Relaxed structures from a DFT study of the aqueous equilibrium [Cd(H2O)7]²⁺ + C2H3O2⁻ ⇌ [Cd(C2H3O2)(H2O)5]⁺ + 2 H2O; ligand, in any protonation state: acetate

They can include metastable forms and fragments. Learned potentials proposed many of the starting structures.

A dissolved species (2 C, 1 Cd, 13 H and 7 O atoms, charge +1, singlet), relaxed in B3LYP-D4 in a continuum of water:
23
pbc="F F F"
Cd 0.677 0.658 0.2
O -0.245 -1.337 -0.363
C -1.51 -1.46 -0.466
C -2.058 -2.833 -0.79
O -2.32 -0.506 -0.283
H -2.388 -3.299 0.154
H -2.935 -2.752 -1.446
H -1.294 -3.476 -1.246
O -0.913 1.707 -1.245
O 1.646 2.692 0.812
O -1.132 1 1.716
O 2.295 0.623 -1.493
O 2.011 -0.325 1.859
H -1.626 1.045 -1.099
H -0.671 1.626 -2.182
H 1.57 3.35 0.102
H 1.196 3.091 1.574
H -1.022 0.497 2.538
H -1.787 0.492 1.181
H 2.323 -0.232 -1.952
H 3.196 0.758 -1.156
H 2.935 -0.028 1.824
H 2.053 -1.291 1.762

A dissolved species (2 C, 1 Cd, 11 H and 6 O atoms, charge +1, singlet), relaxed in B3LYP-D4 in a continuum of water:
20
pbc="F F F"
Cd 0.269 0.394 0.395
O -0.691 -1.681 -0.198
C -1.19 -1.191 -1.258
C -1.963 -2.078 -2.201
O -1.015 0.034 -1.547
H -2.436 -2.908 -1.661
H -1.251 -2.503 -2.928
H -2.714 -1.501 -2.757
O -1.607 1.176 1.585
O 1.181 -0.168 2.46
O 0.948 2.618 0.277
O 2.295 -0.058 -0.729
H 3.07 0.006 -0.146
H -2.123 1.81 1.061
H 1.763 0.531 2.803
H 0.906 3.071 1.136
H 2.314 -0.966 -1.074
H 1.743 -0.959 2.407
H -1.366 1.656 2.394
H 1.868 2.717 -0.018

A dissolved species (2 C, 1 Cd, 9 H and 5 O atoms, charge +1, singlet), relaxed in B3LYP-D4 in a continuum of water:
17
pbc="F F F"
Cd 0.663 0.125 -0.312
O -0.96 -1.43 0.239
C -1.774 -0.524 0.605
C -3.123 -0.908 1.153
O -1.437 0.699 0.538
H -3.481 -1.838 0.693
H -3.01 -1.083 2.236
H -3.851 -0.099 1.009
O 2.126 0.976 1.216
O 0.775 1.488 -2.139
O 2.132 -1.353 -1.264
H 1.774 1.745 1.695
H 2.96 1.28 0.819
H 1.679 1.777 -2.348
H 0.261 2.307 -2.033
H 3.03 -0.995 -1.364
H 2.237 -2.167 -0.743

A dissolved species (2 C, 1 Cd, 11 H and 6 O atoms, charge +1, singlet), relaxed in B3LYP-D4 in a continuum of water:
20
pbc="F F F"
Cd 0.303 -0.489 -0.249
O -0.445 0.904 1.511
C -1.211 1.545 0.727
C -2.084 2.649 1.268
O -1.272 1.243 -0.507
H -2.279 3.408 0.498
H -3.051 2.205 1.56
H -1.635 3.107 2.158
O -1.403 -2.084 0.029
O 0.618 -1.317 -2.395
O 1.68 -1.951 0.928
O 2.109 0.948 -0.738
H -2.073 -2.028 -0.672
H -1.072 -2.997 -0.011
H 0.612 -2.288 -2.431
H 1.469 -1.051 -2.782
H 2.321 -2.396 0.349
H 2.219 -1.49 1.592
H 2.238 1.602 -0.031
H 2.956 0.479 -0.807

A dissolved species (2 C, 1 Cd, 15 H and 8 O atoms, charge +1, singlet), relaxed in B3LYP-D4 in a continuum of water:
26
pbc="F F F"
Cd 0.063 0.686 -0.546
O 0.658 -1.4 0.051
C 0.193 -2.025 1.061
C 0.737 -3.41 1.337
O -0.67 -1.542 1.848
H -0.063 -4.068 1.705
H 1.213 -3.844 0.448
H 1.494 -3.328 2.135
O 2.051 1.859 0.172
O -0.739 2.829 -0.976
O -1.304 0.015 -2.431
O 1.556 0.574 -2.433
O -2.285 0.002 0.194
O -0.025 1.152 1.932
H 1.317 -0.159 -3.023
H -1.709 2.874 -0.932
H 1.927 1.813 1.135
H -1.431 0.721 -3.084
H -1.938 -0.601 0.891
H -0.31 0.234 2.149
H 2.877 1.381 -0.005
H -0.778 1.715 2.166
H 2.475 0.4 -2.175
H -2.158 -0.072 -1.974
H -0.425 3.475 -0.322
H -2.726 0.719 0.676

A dissolved species (2 C, 1 Cd, 9 H and 5 O atoms, charge +1, singlet), relaxed in B3LYP-D4 in a continuum of water:
17
pbc="F F F"
Cd 0.594 -0.162 -0.417
O -0.647 0.867 1.281
C -1.639 0.109 1.047
C -2.912 0.27 1.835
O -1.568 -0.766 0.126
H -2.698 0.621 2.853
H -3.481 -0.669 1.859
H -3.527 1.034 1.332
O 1.064 -1.811 -1.938
O 2.486 -0.692 0.748
O 1.077 1.563 -1.828
H 1.91 -1.675 -2.396
H 0.398 -1.876 -2.644
H 3.302 -0.579 0.232
H 2.608 -0.146 1.543
H 1.079 2.43 -1.389
H 1.952 1.484 -2.244

A dissolved species (2 C, 1 Cd, 15 H and 8 O atoms, charge +1, singlet), relaxed in B3LYP-D4 in a continuum of water:
26
pbc="F F F"
Cd 0.127 0.561 -0.537
O 0.653 -1.521 0.128
C 0.141 -2.114 1.134
C 0.636 -3.508 1.453
O -0.733 -1.594 1.884
H -0.203 -4.149 1.759
H 1.169 -3.955 0.603
H 1.329 -3.439 2.308
O 2.174 1.565 0.293
O -0.553 2.744 -0.989
O -1.188 -0.048 -2.475
O 1.714 0.312 -2.332
O -2.243 -0.066 0.129
O -0.049 1.087 1.941
H 2.477 0.906 -2.245
H -0.435 3.326 -0.22
H 1.876 1.787 1.192
H -1.267 0.654 -3.141
H -1.938 -0.657 0.856
H -0.353 0.175 2.158
H 2.388 2.415 -0.124
H -0.807 1.661 2.129
H 1.342 0.506 -3.207
H -2.067 -0.114 -2.064
H -1.5 2.795 -1.202
H -2.688 0.673 0.571

A dissolved species (2 C, 1 Cd, 13 H and 7 O atoms, charge +1, singlet), relaxed in B3LYP-D4 in a continuum of water:
23
pbc="F F F"
Cd -0.137 0.606 -0.525
O 0.484 -1.367 0.36
C 0.672 -1.603 1.601
C 1.075 -3.018 1.961
O 0.541 -0.745 2.513
H 1.997 -3.285 1.421
H 1.234 -3.131 3.041
H 0.29 -3.715 1.628
O 0.005 -0.256 -2.711
O 2.111 1.314 -0.748
O -0.213 1.593 1.594
O -0.761 2.665 -1.473
O -2.418 -0.035 -0.527
H 0.399 0.376 -3.335
H -0.868 -0.465 -3.083
H 2.684 0.595 -1.059
H 2.212 2.019 -1.408
H 0.045 0.751 2.08
H -1.124 1.79 1.864
H -1.419 2.56 -2.18
H -1.179 3.255 -0.825
H -3.012 0.725 -0.407
H -2.618 -0.628 0.217

A dissolved species (2 C, 1 Cd, 11 H and 6 O atoms, charge +1, singlet), relaxed in B3LYP-D4 in a continuum of water:
20
pbc="F F F"
Cd -0.806 0.372 0.13
O 1.591 -1.151 -1.665
C 1.982 -0.906 -0.496
C 3.393 -1.272 -0.087
O 1.266 -0.332 0.399
H 3.398 -1.713 0.92
H 3.851 -1.961 -0.808
H 3.993 -0.348 -0.047
O -0.844 -0.278 -2.089
O -0.814 1.081 2.352
O -2.55 -1.055 0.595
O -1.441 2.515 -0.385
H -0.847 0.483 -2.692
H 0.098 -0.634 -2.089
H -0.349 0.456 2.933
H -1.707 1.158 2.726
H -3.151 -1.188 -0.156
H -3.113 -0.745 1.324
H -1.956 2.943 0.319
H -1.993 2.575 -1.183

A dissolved species (2 C, 1 Cd, 11 H and 6 O atoms, charge +1, singlet), relaxed in B3LYP-D4 in a continuum of water:
20
pbc="F F F"
Cd 0.306 -0.506 -0.252
O -0.446 0.877 1.51
C -1.194 1.537 0.724
C -2.055 2.65 1.267
O -1.247 1.249 -0.512
H -2.206 3.432 0.511
H -3.041 2.226 1.519
H -1.621 3.076 2.181
O -1.391 -2.103 0.066
O 0.606 -1.347 -2.394
O 1.708 -1.986 0.871
O 2.108 0.933 -0.76
H -2.168 -1.935 -0.492
H -1.107 -3.004 -0.16
H 0.597 -2.319 -2.423
H 1.457 -1.088 -2.784
H 2.441 -2.291 0.31
H 2.135 -1.572 1.64
H 2.147 1.675 -0.134
H 2.972 0.496 -0.686

A dissolved species with 12 outer waters (2 C, 1 Cd, 37 H and 19 O atoms, charge +1, singlet), relaxed in B3LYP-D4 in a continuum of water:
59
pbc="F F F"
Cd -0.994 0.235 0.385
O -2.037 -1.743 -0.216
C -3.283 -2.025 -0.057
C -3.772 -3.282 -0.739
O -4.072 -1.318 0.61
H -3.127 -4.129 -0.459
H -4.815 -3.502 -0.481
H -3.683 -3.152 -1.829
O -2.304 1.286 -1.286
O -0.107 2.382 0.787
O -2.82 0.697 1.818
O 0.676 -0.09 -1.219
O 0.148 -0.85 2.1
H -2.026 2.208 -1.391
H -2.184 0.868 -2.18
H 0.198 2.669 -0.108
H -0.906 2.924 1.016
H -2.54 0.378 2.712
H -3.413 -0.013 1.441
H 0.37 -0.832 -1.791
H 1.549 -0.372 -0.824
H 1.084 -0.552 2.24
H 0.186 -1.801 1.805
O -0.681 -2.067 -2.509
H -0.444 -2.961 -2.795
H -1.227 -2.159 -1.687
O 2.166 2.695 2.294
H 1.306 2.645 1.81
H 1.956 3.105 3.147
O 0.945 2.567 -1.726
H 0.472 2.913 -2.498
H 0.836 1.585 -1.752
O 2.186 -3.398 -0.61
H 1.94 -3.449 -1.546
H 2.553 -2.489 -0.492
O -2.523 3.408 1.428
H -2.807 2.487 1.636
H -2.618 3.9 2.257
O 2.678 0.059 2.394
H 3.212 -0.2 3.16
H 2.571 1.048 2.44
O 3.619 3.108 -1.364
H 2.66 2.961 -1.55
H 3.919 3.724 -2.05
O 4.912 0.702 -1.384
H 5.076 0.445 -2.304
H 4.468 1.587 -1.437
O 3.011 -0.823 -0.17
H 2.999 -0.524 0.77
H 3.735 -0.315 -0.617
O -0.042 -3.301 1.015
H 0.723 -3.375 0.394
H -0.777 -2.94 0.477
O -2.018 0.027 -3.665
H -1.513 -0.777 -3.398
H -1.435 0.499 -4.278
O -1.698 -0.361 4.068
H -1.361 0.267 4.724
H -0.928 -0.574 3.487

A dissolved species with 12 outer waters (2 C, 1 Cd, 35 H and 18 O atoms, charge +1, singlet), relaxed in B3LYP-D4 in a continuum of water:
56
pbc="F F F"
Cd -0.028 0.424 0.205
O -1.201 1.462 2.001
C -1.978 2.103 1.229
C -3.084 2.951 1.795
O -1.84 1.999 -0.03
H -3.226 3.856 1.189
H -4.015 2.363 1.743
H -2.89 3.212 2.843
O -1.567 -1.374 -0.017
O 0.247 0.291 -2.076
O 1.027 -1.059 1.602
O 1.737 1.927 0.207
H -1.884 -1.336 -0.952
H -1.027 -2.197 0.072
H -0.552 -0.156 -2.434
H 1.029 -0.285 -2.286
H 0.912 -1.971 1.245
H 1.99 -0.9 1.746
H 2.013 2.098 1.141
H 2.513 1.467 -0.192
O 0.25 -3.369 0.383
H 0.794 -3.575 -0.426
H 0.087 -4.213 0.829
O -3.762 1.327 -1.786
H -3.093 1.709 -1.161
H -4.022 2.051 -2.375
O -2.251 -0.784 -2.589
H -2.875 -0.03 -2.437
H -2.644 -1.336 -3.281
O 1.769 -3.735 -1.805
H 2.05 -2.814 -2.045
H 1.255 -4.048 -2.565
O 3.855 0.325 -0.578
H 4.72 0.689 -0.822
H 3.936 0.035 0.364
O 2.545 2.144 2.82
H 1.732 2.156 3.395
H 3.086 2.899 3.099
O 2.475 -1.18 -2.408
H 2.923 -1.099 -3.283
H 3.05 -0.708 -1.758
O 3.594 -0.254 2.065
H 4.186 -0.686 2.698
H 3.326 0.609 2.469
O 3.722 -0.963 -4.857
H 3.19 -0.48 -5.509
H 3.884 -1.827 -5.27
O -3.636 -1.016 1.762
H -3.958 -1.89 2.028
H -2.889 -1.198 1.142
O -5.539 0.297 0.167
H -4.892 -0.172 0.74
H -4.99 0.678 -0.55
O 0.22 2.179 4.19
H -0.4 1.924 3.463
H 0.124 1.486 4.861

A dissolved species with 12 outer waters (2 C, 1 Cd, 39 H and 20 O atoms, charge +1, singlet), relaxed in B3LYP-D4 in a continuum of water:
62
pbc="F F F"
Cd 1.061 0.042 -0.114
O 1.522 -2.127 0.559
C 1.053 -2.837 1.511
C 1.536 -4.268 1.597
O 0.23 -2.405 2.361
H 1.304 -4.792 0.656
H 2.632 -4.275 1.708
H 1.075 -4.798 2.439
O 2.844 1.124 0.965
O 0.036 2.087 -0.65
O -0.184 -0.77 -1.936
O 2.801 -0.183 -1.726
O -2.583 -2.272 1.799
O -0.131 0.166 1.904
H 3.056 -1.138 -1.707
H 0.231 2.778 0.032
H 2.501 1.484 1.811
H 0.205 -0.369 -2.749
H -1.635 -2.389 2.01
H -0.041 -0.788 2.191
H 3.045 1.922 0.414
H -1.109 0.339 1.837
H 2.404 -0.036 -2.612
H -1.161 -0.619 -1.991
H -0.95 1.994 -0.693
H -2.712 -1.297 1.788
O -2.787 0.514 1.729
H -3.16 1.07 2.453
H -2.874 1.029 0.894
O 0.862 3.935 1.168
H 0.995 3.403 1.991
H 0.335 4.707 1.422
O 1.328 2.074 3.089
H 0.708 1.344 2.83
H 1.389 2.07 4.055
O 3.277 -2.86 -1.329
H 2.617 -2.741 -0.597
H 2.827 -3.412 -1.987
O 1.241 0.474 -3.911
H 1.302 1.441 -3.707
H 1.332 0.376 -4.871
O -2.913 -3.009 -0.826
H -2.024 -3.299 -1.135
H -2.791 -2.782 0.13
O -3.753 1.998 3.846
H -4.718 1.961 3.941
H -3.552 2.945 3.777
O 1.455 2.932 -2.791
H 0.821 2.685 -2.07
H 1.094 3.734 -3.197
O 3.102 3.465 -0.477
H 2.373 3.827 0.07
H 2.685 3.318 -1.351
O -2.904 -0.626 -2.039
H -3.287 -0.712 -2.925
H -3.014 -1.516 -1.594
O -0.349 -3.525 -1.853
H 0.265 -3.863 -1.185
H -0.163 -2.558 -1.899
O -2.656 1.713 -0.728
H -2.846 0.905 -1.269
H -3.245 2.409 -1.057

A dissolved species with 12 outer waters (2 C, 1 Cd, 39 H and 20 O atoms, charge +1, singlet), relaxed in B3LYP-D4 in a continuum of water:
62
pbc="F F F"
Cd 0.293 0.401 0.251
O -0.449 2.529 1.018
C -1.225 3.35 0.433
C -1.611 4.608 1.178
O -1.709 3.14 -0.718
H -2.487 4.373 1.805
H -0.8 4.938 1.84
H -1.892 5.41 0.484
O 1.405 0.64 2.432
O 0.466 -1.493 -1.233
O 0.298 1.642 -1.83
O -0.661 -1.375 1.611
O 2.606 0.457 -0.332
O -2.14 0.442 -0.23
H 1.493 -0.258 2.83
H 0.824 1.157 3.039
H -0.226 -2.164 -1.039
H 0.309 -1.183 -2.16
H -0.493 2.207 -1.687
H 0.088 1.025 -2.565
H -1.403 -0.943 2.098
H -0.001 -1.671 2.283
H 2.935 -0.471 -0.369
H 3.148 0.916 0.349
H -2.569 -0.222 -0.822
H -2.236 1.326 -0.639
O 3.75 1.83 1.791
H 2.946 1.431 2.205
H 4.502 1.409 2.232
O -2.576 -1.167 -4.265
H -2.623 -1.991 -4.774
H -2.877 -1.406 -3.354
O -0.332 2.321 3.703
H 0.114 3.077 4.112
H -0.442 2.565 2.75
O -0.061 -0.392 -3.664
H -0.962 -0.679 -3.971
H 0.535 -0.495 -4.421
O 4.587 -3.248 -2.584
H 4.694 -2.621 -3.317
H 4.226 -4.047 -3
O -1.517 -3.122 -0.244
H -1.447 -4.064 -0.033
H -1.273 -2.619 0.576
O -3.256 -1.616 -1.659
H -2.73 -2.296 -1.168
H -4.185 -1.787 -1.442
O 1.419 -1.968 3.263
H 2.081 -2.555 2.806
H 1.355 -2.275 4.179
O 2.993 -2.254 -0.557
H 3.527 -2.611 -1.305
H 2.069 -2.152 -0.891
O 3.136 -3.481 1.853
H 3.118 -3.06 0.953
H 4.054 -3.397 2.153
O -2.795 0.135 2.402
H -3.635 -0.334 2.509
H -2.732 0.34 1.438
O -3.415 4.884 -1.941
H -3.422 4.603 -2.867
H -2.791 4.261 -1.494

A dissolved species (1 Cd, 12 H and 6 O atoms, charge +2, singlet), relaxed in B3LYP-D4 in a continuum of water:
19
pbc="F F F"
Cd 0.019 0.071 0.013
O 0.067 2.359 0.469
O -1.367 -0.198 1.877
O 1.919 -0.193 1.346
O -0.017 -2.22 -0.448
O 1.43 0.45 -1.808
O -1.876 0.337 -1.327
H -0.804 2.722 0.701
H 0.366 2.884 -0.291
H -2.305 -0.278 1.634
H -1.167 -1.004 2.381
H 1.938 0.432 2.089
H 1.966 -1.073 1.755
H 0.864 -2.627 -0.406
H -0.557 -2.719 0.187
H 1.054 0.13 -2.645
H 2.282 -0.01 -1.721
H -1.919 1.221 -1.729
H -1.892 -0.282 -2.075

A dissolved species (1 Cd, 14 H and 7 O atoms, charge +2, singlet), relaxed in B3LYP-D4 in a continuum of water:
22
pbc="F F F"
Cd -0.06 -0.097 -0.036
O 0.89 -0.45 2.144
O 0.087 0.687 -2.3
O -1.936 -0.354 1.446
O 2.276 0.56 -0.265
O -1.837 -1.167 -1.277
O 0.93 -2.185 -0.484
O -0.534 2.175 0.383
H -0.781 0.906 -2.674
H -2.25 -1.89 -0.778
H 0.48 0.09 2.838
H -0.614 2.371 1.331
H -1.85 0.179 2.253
H 0.285 -2.911 -0.471
H 2.546 0.639 -1.194
H 2.447 1.435 0.118
H 1.593 -2.425 0.184
H 0.607 1.503 -2.374
H 0.163 2.769 0.06
H -1.511 -1.58 -2.092
H 1.829 -0.201 2.152
H -2.762 -0.054 1.036

A dissolved species (1 Cd, 10 H and 5 O atoms, charge +2, singlet), relaxed in B3LYP-D4 in a continuum of water:
16
pbc="F F F"
Cd -0.019 0.036 0.024
O 0.953 0.649 2.017
O -0.921 -0.55 -2.017
O -0.565 -1.96 0.979
O -1.617 1.661 0.101
O 1.988 0.429 -0.981
H 1.322 1.548 2.009
H -1.877 -0.719 -1.971
H -0.806 -2.64 0.327
H -1.638 2.214 -0.699
H 2.725 -0.066 -0.586
H 1.998 0.198 -1.925
H 0.156 -2.349 1.502
H -1.503 2.28 0.841
H 0.339 0.629 2.77
H -0.535 -1.36 -2.39

A dissolved species (1 Cd, 12 H and 6 O atoms, charge +2, singlet), relaxed in B3LYP-D4 in a continuum of water:
19
pbc="F F F"
Cd -0.117 0.009 -0.069
O -2.14 0.045 1.098
O 1.855 -0.128 -1.31
O -1.093 -1.533 -1.52
O 0.58 -1.692 1.376
O 0.797 1.652 1.32
O -0.949 1.723 -1.415
H -0.957 1.494 -2.359
H 0.858 -2.5 0.914
H -2.533 0.931 1.161
H -1.732 -2.113 -1.072
H 0.473 1.592 2.235
H 2.185 0.744 -1.584
H 1.346 -1.432 1.914
H -0.419 2.535 -1.356
H -2.052 -0.261 2.016
H -0.45 -2.134 -1.931
H 2.584 -0.527 -0.807
H 1.764 1.594 1.39

A dissolved species with 12 outer waters (1 Cd, 38 H and 19 O atoms, charge +2, singlet), relaxed in B3LYP-D4 in a continuum of water:
58
pbc="F F F"
Cd 0.148 -0.913 -0.012
O 0.742 -0.987 2.287
O -0.28 -0.501 -2.305
O -1.852 -1.743 0.815
O 2.341 -0.14 -0.401
O -1.983 -2.721 -3.001
O 0.914 -3.099 -0.298
O -0.774 1.25 0.164
H -1.111 0.03 -2.322
H -2.677 -2.346 -2.413
H -0.07 -0.711 2.777
H -1.007 1.571 1.067
H -2.047 -1.22 1.622
H 0.27 -3.713 -0.75
H 2.87 -0.929 -0.69
H 2.273 0.45 -1.193
H 1.046 -3.454 0.619
H 0.424 0.138 -2.562
H -0.184 1.961 -0.201
H -1.27 -2.053 -2.963
H 1.438 -0.305 2.438
H -2.605 -1.621 0.186
O -1.717 -0.246 3.182
H -1.605 0.731 3.121
H -2.077 -0.427 4.063
O -1.125 2.376 2.652
H -1.749 3.118 2.674
H -0.223 2.777 2.575
O 2.719 0.89 2.077
H 3.613 0.781 2.435
H 2.754 0.574 1.139
O 1.234 -3.677 2.333
H 1.144 -2.707 2.487
H 2.133 -3.902 2.614
O -0.872 -4.683 -1.509
H -1.314 -4.026 -2.111
H -0.478 -5.346 -2.096
O -3.676 -1.44 -1.183
H -4.637 -1.508 -1.091
H -3.481 -0.506 -1.444
O 3.408 -2.479 -1.231
H 4.088 -2.901 -0.685
H 2.552 -2.879 -0.943
O 1.405 3.26 2.074
H 1.972 2.449 2.139
H 1.87 3.954 2.564
O -0.742 5.442 -1.274
H -0.323 6.066 -1.887
H -1.567 5.185 -1.717
O 0.83 3.277 -0.644
H 1.148 3.421 0.278
H 0.28 4.063 -0.877
O 1.688 1.464 -2.473
H 2.289 1.807 -3.151
H 1.429 2.231 -1.905
O -2.588 0.945 -1.81
H -2.069 1.22 -1.013
H -2.918 1.755 -2.226

A dissolved species with 12 outer waters (1 Cd, 36 H and 18 O atoms, charge +2, singlet), relaxed in B3LYP-D4 in a continuum of water:
55
pbc="F F F"
Cd -0.168 0.3 0.257
O -0.132 2.57 0.779
O -1.898 0.092 1.899
O 1.251 0.086 2.164
O -0.324 -2.024 -0.114
O 1.625 0.473 -1.167
O -1.81 0.528 -1.404
H -0.196 2.601 1.755
H -0.966 3.002 0.446
H -2.741 0.375 1.473
H -1.97 -0.868 2.109
H 0.806 0.666 2.824
H 1.193 -0.835 2.526
H 0.562 -2.452 0.014
H -0.883 -2.369 0.621
H 1.404 0.163 -2.079
H 2.395 -0.074 -0.876
H -1.766 1.338 -1.977
H -1.744 -0.254 -1.999
O -1.73 2.824 -2.828
H -2.412 2.917 -3.51
H -0.865 2.755 -3.315
O 2.106 -3.082 0.444
H 2.789 -2.412 0.178
H 2.405 -3.936 0.098
O -0.445 1.79 3.48
H -1.168 1.209 3.151
H -0.653 2.011 4.399
O -1.19 -1.802 -2.677
H -0.909 -2.105 -1.779
H -1.752 -2.497 -3.05
O 0.603 2.397 -4.11
H 1.365 2.794 -3.66
H 0.716 1.425 -3.994
O -2.413 3.622 -0.225
H -3.047 2.91 0
H -2.199 3.462 -1.17
O -3.82 1.177 0.305
H -3.278 0.826 -0.442
H -4.735 0.91 0.129
O 3.722 -1.024 -0.229
H 4.528 -1.111 -0.76
H 3.965 -0.487 0.572
O 1.105 -2.53 2.918
H 1.56 -2.876 2.111
H 1.607 -2.859 3.679
O 0.869 -0.326 -3.672
H 1.496 -0.844 -4.199
H 0.123 -0.936 -3.451
O 3.95 0.532 1.951
H 2.982 0.43 2.12
H 4.387 0.154 2.73
O -1.55 -2.597 2.275
H -2.093 -3.335 2.588
H -0.659 -2.701 2.688

A dissolved species (2 C, 1 Cd, 13 H and 7 O atoms, charge +1, singlet), relaxed in B3LYP-D4 in a continuum of water:
23
pbc="F F F"
Cd -0.543 -0.612 -0.398
O 0.592 0.536 1.17
C 1.318 1.566 0.958
C 2.058 2.126 2.156
O 1.462 2.113 -0.167
H 2.876 1.434 2.416
H 1.387 2.183 3.026
H 2.483 3.115 1.939
O 1.283 -2.085 -0.725
O -2.543 0.602 -0.016
O 0.114 0.899 -2.059
O -1.333 -2.194 1.155
O -1.668 -1.865 -2.032
H 0.693 1.443 -1.44
H 1.311 -2.442 -1.628
H 2.133 -1.629 -0.609
H -2.85 1.047 -0.823
H -2.393 1.32 0.622
H 0.716 0.486 -2.698
H -0.622 -2.521 1.732
H -1.992 -1.816 1.76
H -2.106 -1.297 -2.686
H -2.379 -2.407 -1.652

A dissolved species (2 C, 1 Cd, 11 H and 6 O atoms, charge +1, singlet), relaxed in B3LYP-D4 in a continuum of water:
20
pbc="F F F"
Cd -0.214 -0.597 0.052
O -0.546 1.571 -0.8
C 0.61 1.947 -0.428
C 1.068 3.351 -0.732
O 1.389 1.141 0.169
H 0.223 4.052 -0.701
H 1.859 3.669 -0.041
H 1.478 3.362 -1.756
O -2.203 -1.733 -0.325
O -1.17 -0.023 2.134
O 0.53 -1.415 -2.025
O 1.023 -2.323 1.005
H -2.07 -2.633 -0.664
H -2.734 -1.839 0.483
H -0.706 0.734 2.529
H -1.086 -0.737 2.788
H -0.047 -1.134 -2.755
H 0.534 -2.386 -2.067
H 1.602 -2.009 1.719
H 0.46 -2.999 1.417

A dissolved species (2 C, 1 Cd, 9 H and 5 O atoms, charge +1, singlet), relaxed in B3LYP-D4 in a continuum of water:
17
pbc="F F F"
Cd 0.302 0.028 -0.692
O -0.087 -1.312 1.147
C -0.631 -0.361 1.795
C -1.106 -0.59 3.206
O -0.744 0.787 1.265
H -1.38 -1.641 3.363
H -0.274 -0.345 3.886
H -1.949 0.071 3.446
O 1.411 -1.486 -2.001
O 1.986 1.563 -0.85
O -1.278 0.556 -2.253
H 1.495 -1.204 -2.928
H 0.974 -2.354 -2.036
H 1.751 2.419 -0.454
H 2.238 1.765 -1.767
H -1.804 1.334 -2.002
H -0.904 0.768 -3.125

A dissolved species (2 C, 1 Cd, 13 H and 7 O atoms, charge +1, singlet), relaxed in B3LYP-D4 in a continuum of water:
23
pbc="F F F"
Cd 0.369 0.123 0.905
O 0.314 0.03 -1.361
C -0.803 0.006 -1.977
C -0.77 -0.109 -3.485
O -1.923 0.045 -1.391
H -0.957 -1.163 -3.751
H 0.206 0.186 -3.893
H -1.572 0.494 -3.934
O 1.985 -1.569 1.119
O 2.038 1.767 0.887
O -1.437 1.678 0.819
O 0.358 0.326 3.229
O -1.493 -1.371 0.959
H -1.844 1.306 0.003
H 2.369 1.923 -0.013
H 2.367 -1.81 0.259
H -1.232 -2.291 0.798
H -0.455 -0.035 3.621
H 1.081 -0.166 3.651
H 2.819 1.505 1.4
H -1.88 -1.053 0.11
H 1.609 -2.395 1.465
H -1.147 2.573 0.58

A dissolved species (2 C, 1 Cd, 13 H and 7 O atoms, charge +1, singlet), relaxed in B3LYP-D4 in a continuum of water:
23
pbc="F F F"
Cd -0.502 -0.213 0.236
O 1.154 1.53 -0.09
C 1.929 0.738 -0.705
C 3.24 1.25 -1.254
O 1.602 -0.475 -0.891
H 3.05 1.667 -2.257
H 3.973 0.438 -1.354
H 3.642 2.055 -0.624
O -1.426 1.618 1.503
O 0.5 -1.014 2.223
O -1.715 0.558 -1.642
O -0.639 -2.466 -0.625
O -2.574 -1.065 1.089
H -2.349 1.812 1.269
H -0.935 2.422 1.269
H 0.209 -0.509 3
H 1.464 -0.897 2.194
H -2.595 0.149 -1.685
H -1.282 0.306 -2.474
H -1.47 -2.644 -1.095
H 0.055 -2.575 -1.294
H -2.811 -0.665 1.941
H -2.521 -2.018 1.267

A dissolved species (2 C, 1 Cd, 11 H and 6 O atoms, charge +1, singlet), relaxed in B3LYP-D4 in a continuum of water:
20
pbc="F F F"
Cd -0.88 0.026 0.059
O 1.239 0.608 0.235
C 2.21 0.11 -0.439
C 3.59 0.626 -0.097
O 2.078 -0.771 -1.325
H 4.321 0.348 -0.867
H 3.899 0.182 0.864
H 3.57 1.718 0.036
O -1.78 -1.648 1.356
O -1.45 1.596 1.681
O -0.429 -1.458 -1.659
O -2.408 1.098 -1.281
H -2.073 -2.417 0.839
H -2.56 -1.367 1.864
H -0.945 1.487 2.503
H -2.383 1.548 1.948
H 0.568 -1.329 -1.627
H -0.595 -2.377 -1.397
H -3.127 1.524 -0.786
H -2.846 0.499 -1.908

A dissolved species (2 C, 1 Cd, 13 H and 7 O atoms, charge +1, singlet), relaxed in B3LYP-D4 in a continuum of water:
23
pbc="F F F"
Cd -0.563 -0.378 0.597
O 0.357 0.715 -1.142
C 1.605 0.775 -1.41
C 1.988 1.568 -2.643
O 2.504 0.22 -0.726
H 1.533 1.097 -3.529
H 3.077 1.613 -2.772
H 1.579 2.587 -2.569
O -1.688 -1.576 2.276
O 1.531 -1.138 1.294
O -0.848 -2.372 -0.654
O -0.46 1.449 2.106
O -2.699 0.429 0.02
H 2.038 -0.634 0.585
H -1.128 -2.263 2.673
H -1.943 -1.001 3.017
H 1.794 -0.749 2.143
H -1.782 -2.541 -0.858
H -0.412 -2.306 -1.52
H 0.46 1.713 2.275
H -0.879 2.24 1.728
H -2.703 0.836 -0.862
H -3.358 -0.283 -0.03

A dissolved species (2 C, 1 Cd, 13 H and 7 O atoms, charge +1, singlet), relaxed in B3LYP-D4 in a continuum of water:
23
pbc="F F F"
Cd -0.551 0.57 -0.191
O 0.402 -1.36 0.462
C 1.606 -1.716 0.222
C 2.028 -3.065 0.768
O 2.433 -1.025 -0.429
H 3.088 -3.268 0.567
H 1.84 -3.099 1.852
H 1.41 -3.85 0.304
O -1.577 2.568 -0.879
O -0.041 1.571 1.899
O 1.427 1.262 -1.223
O -1.277 -0.389 -2.229
O -2.616 -0.053 0.756
H -2.106 2.974 -0.173
H -0.928 3.246 -1.13
H 0.047 2.536 1.833
H 0.819 1.263 2.231
H 1.836 2 -0.743
H 1.942 0.439 -0.96
H -1.614 -1.29 -2.098
H -2.016 0.1 -2.626
H -3.369 0.183 0.189
H -2.782 0.404 1.597
